Relaxed surfaces of Fe2Co13 (C2/m)

Miller indices refer to the conventional cell with roughly a = 12.7 Å, b = 3.5 Å, c = 7.5 Å, beta = 101.3°. A slab's termination, or an adsorbate's site, needn't be the most stable one. Unless it was free, the lattice is the bulk crystal's, which may come from another functional.

A (510) slab (65 Co and 10 Fe atoms, net moment 137.5 μB), relaxed in RPBE:
75
Lattice="7.5784 0 0 1.264 10.9158 0 0 0 22.4179" pbc="T T F"
Co 0.002 -0.001 7.139
Co 5.052 0.002 7.13
Co 1.259 2.175 7.143
Co 3.797 2.17 7.138
Co 6.31 2.176 7.136
Fe 2.525 4.376 7.091
Co 5.061 4.359 7.144
Co 7.568 4.356 7.146
Co 1.259 6.567 7.131
Co 3.791 6.567 7.131
Fe 6.315 6.552 7.067
Co 2.526 8.736 7.112
Co 5.034 8.741 7.141
Co 7.595 8.74 7.143
Co 3.787 10.912 7.138
Co 1.263 0.735 9.117
Co 3.764 0.73 9.12
Co 6.338 0.732 9.121
Co 2.531 2.896 9.145
Co 5.049 2.915 9.118
Co 7.576 2.9 9.136
Co 1.243 5.076 9.146
Co 6.314 5.076 9.146
Fe 2.525 7.271 9.145
Co 5.061 7.258 9.143
Co 7.571 7.258 9.147
Co 1.269 9.471 9.116
Co 3.782 9.468 9.116
Co 3.813 5.076 9.153
Fe 6.314 9.462 9.15
Fe 5.052 1.442 11.21
Co 2.522 1.456 11.193
Co 7.582 1.454 11.194
Co 1.265 3.638 11.196
Co 3.763 3.632 11.212
Co 6.338 3.633 11.207
Co 2.531 5.797 11.23
Co 5.047 5.823 11.188
Co 7.578 5.81 11.209
Co 1.241 7.987 11.211
Co 3.815 7.988 11.206
Co 6.313 7.981 11.222
Fe 2.527 10.177 11.208
Co 5.057 10.164 11.225
Co 7.575 10.166 11.224
Co 6.31 2.149 13.302
Fe 1.264 2.158 13.268
Co 3.797 2.151 13.302
Fe 5.054 4.349 13.273
Co 2.518 4.362 13.274
Co 7.586 4.361 13.271
Co 1.265 6.544 13.272
Co 3.766 6.544 13.265
Co 6.336 6.544 13.271
Co 2.529 8.704 13.3
Co 5.048 8.724 13.273
Co 7.581 8.72 13.282
Co 3.815 10.89 13.298
Co 6.315 10.885 13.301
Co 8.819 10.888 13.297
Co 1.263 0.702 15.288
Co 3.792 0.708 15.28
Co 6.313 0.705 15.279
Co 2.544 2.879 15.277
Co 5.053 2.884 15.306
Co 7.562 2.879 15.275
Co 3.788 5.053 15.287
Co 6.32 5.053 15.286
Fe 5.053 7.244 15.327
Co 2.517 7.261 15.273
Co 7.589 7.263 15.272
Co 1.269 9.444 15.282
Co 6.319 9.444 15.275
Co 3.782 9.45 15.28
Fe 1.264 5.068 15.351

A (510) slab with O added as an adsorbate (65 Co, 10 Fe and 1 O atoms, net moment 138.4 μB), relaxed in RPBE with the first 45 atoms held:
76
Lattice="7.5784 0 0 1.264 10.9158 0 0 0 22.4179" pbc="T T F"
Fe 2.525 4.376 5.841
Fe 6.315 6.552 5.817
Co 0.002 -0.001 5.889
Co 5.052 0.002 5.88
Co 1.259 2.175 5.893
Co 3.797 2.17 5.888
Co 6.31 2.176 5.886
Co 5.061 4.359 5.894
Co 7.568 4.356 5.896
Co 1.259 6.567 5.881
Co 3.791 6.567 5.881
Co 2.526 8.736 5.862
Co 5.034 8.741 5.891
Co 7.595 8.74 5.893
Co 3.787 10.912 5.888
Co 1.263 0.735 7.867
Co 3.764 0.73 7.87
Co 6.338 0.732 7.871
Co 2.531 2.896 7.895
Co 5.049 2.915 7.868
Co 7.576 2.9 7.886
Co 1.243 5.076 7.896
Co 3.813 5.076 7.903
Co 6.314 5.076 7.896
Fe 2.525 7.271 7.895
Co 5.061 7.258 7.893
Co 7.571 7.258 7.897
Co 1.269 9.471 7.866
Co 3.782 9.468 7.866
Fe 6.314 9.462 7.9
Co 2.522 1.456 9.943
Co 7.582 1.454 9.944
Co 1.265 3.638 9.946
Co 5.047 5.823 9.938
Fe 5.052 1.442 9.96
Co 3.763 3.632 9.962
Co 6.338 3.633 9.957
Co 2.531 5.797 9.98
Co 7.578 5.81 9.959
Co 1.241 7.987 9.961
Co 3.815 7.988 9.956
Co 6.313 7.981 9.972
Fe 2.527 10.177 9.958
Co 5.057 10.164 9.975
Co 7.575 10.166 9.974
Co 3.795 2.145 12.037
Co 6.311 2.146 12.034
Fe 1.265 2.162 12.015
Co 2.526 4.362 12.02
Co 7.577 4.363 12.016
Co 1.265 6.547 11.993
Co 3.773 6.536 12.049
Co 2.529 8.706 12.032
Co 5.048 8.719 12.029
Co 7.581 8.723 12.018
Co 3.814 10.887 12.04
Co 6.316 10.882 12.048
Co 8.82 10.889 12.037
Fe 5.053 4.351 12.083
Co 6.329 6.537 12.056
Co 1.262 0.703 14.032
Co 3.782 0.693 14.02
Co 6.323 0.698 14.017
Co 5.053 2.82 14.034
Co 2.543 2.87 14.015
Co 7.563 2.874 14.012
Fe 1.264 5.064 14.045
Co 2.49 7.285 13.992
Co 7.614 7.288 13.991
Co 1.269 9.461 14.016
Co 3.773 9.46 14.021
Co 6.326 9.458 14.02
Co 3.757 5.024 14.16
Co 6.348 5.023 14.158
Fe 5.05 7.301 14.165
O 5.056 5.811 15.284

A (510) slab with O added as an adsorbate (65 Co, 10 Fe and 1 O atoms, net moment 138.4 μB), relaxed in RPBE with the first 45 atoms held:
76
Lattice="7.5784 0 0 1.264 10.9158 0 0 0 22.4179" pbc="T T F"
Fe 2.525 4.376 5.841
Fe 6.315 6.552 5.817
Co 0.002 -0.001 5.889
Co 5.052 0.002 5.88
Co 1.259 2.175 5.893
Co 3.797 2.17 5.888
Co 6.31 2.176 5.886
Co 5.061 4.359 5.894
Co 7.568 4.356 5.896
Co 1.259 6.567 5.881
Co 3.791 6.567 5.881
Co 2.526 8.736 5.862
Co 5.034 8.741 5.891
Co 7.595 8.74 5.893
Co 3.787 10.912 5.888
Co 1.263 0.735 7.867
Co 3.764 0.73 7.87
Co 6.338 0.732 7.871
Co 2.531 2.896 7.895
Co 5.049 2.915 7.868
Co 7.576 2.9 7.886
Co 1.243 5.076 7.896
Co 3.813 5.076 7.903
Co 6.314 5.076 7.896
Fe 2.525 7.271 7.895
Co 5.061 7.258 7.893
Co 7.571 7.258 7.897
Co 1.269 9.471 7.866
Co 3.782 9.468 7.866
Fe 6.314 9.462 7.9
Co 2.522 1.456 9.943
Co 7.582 1.454 9.944
Co 1.265 3.638 9.946
Co 5.047 5.823 9.938
Fe 5.052 1.442 9.96
Co 3.763 3.632 9.962
Co 6.338 3.633 9.957
Co 2.531 5.797 9.98
Co 7.578 5.81 9.959
Co 1.241 7.987 9.961
Co 3.815 7.988 9.956
Co 6.313 7.981 9.972
Fe 2.527 10.177 9.958
Co 5.057 10.164 9.975
Co 7.575 10.166 9.974
Co 3.798 2.148 12.034
Fe 1.256 2.158 12.023
Co 2.52 4.367 12.024
Fe 5.062 4.354 12.023
Co 1.271 6.541 12.023
Co 3.766 6.543 12.008
Co 6.335 6.537 12.027
Co 2.529 8.706 12.045
Co 5.049 8.725 12.016
Co 7.582 8.719 12.024
Co 3.815 10.89 12.039
Co 6.318 10.886 12.046
Co 8.817 10.889 12.038
Co 6.322 2.155 12.061
Co 7.593 4.365 12.059
Co 1.265 0.689 14.019
Co 3.788 0.689 14.017
Co 6.311 0.691 14.017
Co 2.569 2.869 13.998
Co 5.01 2.858 14.026
Co 3.787 5.068 14.011
Co 2.528 7.27 14.013
Co 7.599 7.309 14.003
Co 6.315 9.447 14.018
Co 1.276 9.451 14.025
Co 3.786 9.45 14.028
Co 7.576 2.818 14.119
Co 6.266 5.085 14.123
Fe 5.05 7.258 14.057
Fe 1.294 5.093 14.177
O 7.563 4.33 15.255

A (510) slab with O added as an adsorbate (65 Co, 10 Fe and 1 O atoms, net moment 138.3 μB), relaxed in RPBE with the first 45 atoms held:
76
Lattice="7.5784 0 0 1.264 10.9158 0 0 0 22.4179" pbc="T T F"
Fe 2.525 4.376 5.841
Fe 6.315 6.552 5.817
Co 0.002 -0.001 5.889
Co 5.052 0.002 5.88
Co 1.259 2.175 5.893
Co 3.797 2.17 5.888
Co 6.31 2.176 5.886
Co 5.061 4.359 5.894
Co 7.568 4.356 5.896
Co 1.259 6.567 5.881
Co 3.791 6.567 5.881
Co 2.526 8.736 5.862
Co 5.034 8.741 5.891
Co 7.595 8.74 5.893
Co 3.787 10.912 5.888
Co 1.263 0.735 7.867
Co 3.764 0.73 7.87
Co 6.338 0.732 7.871
Co 2.531 2.896 7.895
Co 5.049 2.915 7.868
Co 7.576 2.9 7.886
Co 1.243 5.076 7.896
Co 3.813 5.076 7.903
Co 6.314 5.076 7.896
Fe 2.525 7.271 7.895
Co 5.061 7.258 7.893
Co 7.571 7.258 7.897
Co 1.269 9.471 7.866
Co 3.782 9.468 7.866
Fe 6.314 9.462 7.9
Co 2.522 1.456 9.943
Co 7.582 1.454 9.944
Co 1.265 3.638 9.946
Co 5.047 5.823 9.938
Fe 5.052 1.442 9.96
Co 3.763 3.632 9.962
Co 6.338 3.633 9.957
Co 2.531 5.797 9.98
Co 7.578 5.81 9.959
Co 1.241 7.987 9.961
Co 3.815 7.988 9.956
Co 6.313 7.981 9.972
Fe 2.527 10.177 9.958
Co 5.057 10.164 9.975
Co 7.575 10.166 9.974
Fe 1.265 2.159 12.005
Co 2.527 4.368 12.023
Co 7.578 4.367 12.021
Co 1.265 6.542 12.008
Co 3.762 6.535 12.022
Co 6.341 6.535 12.029
Co 2.53 8.704 12.043
Co 5.048 8.727 12.009
Co 7.581 8.718 12.026
Co 3.817 10.892 12.039
Co 6.316 10.885 12.044
Co 8.818 10.887 12.04
Co 3.807 2.156 12.058
Co 6.301 2.152 12.057
Fe 5.055 4.351 12.064
Co 1.263 0.675 14.024
Co 3.79 0.69 14.016
Co 6.314 0.689 14.016
Co 2.506 2.848 14
Co 7.599 2.849 13.998
Co 2.507 7.269 14.009
Co 7.597 7.274 14.007
Co 1.269 9.444 14.031
Co 3.773 9.449 14.022
Co 6.326 9.45 14.016
Fe 1.262 5.076 14.055
Co 3.75 5.087 14.133
Co 6.355 5.085 14.135
Fe 5.052 7.296 14.052
Co 5.053 2.809 14.151
O 5.048 4.328 15.237
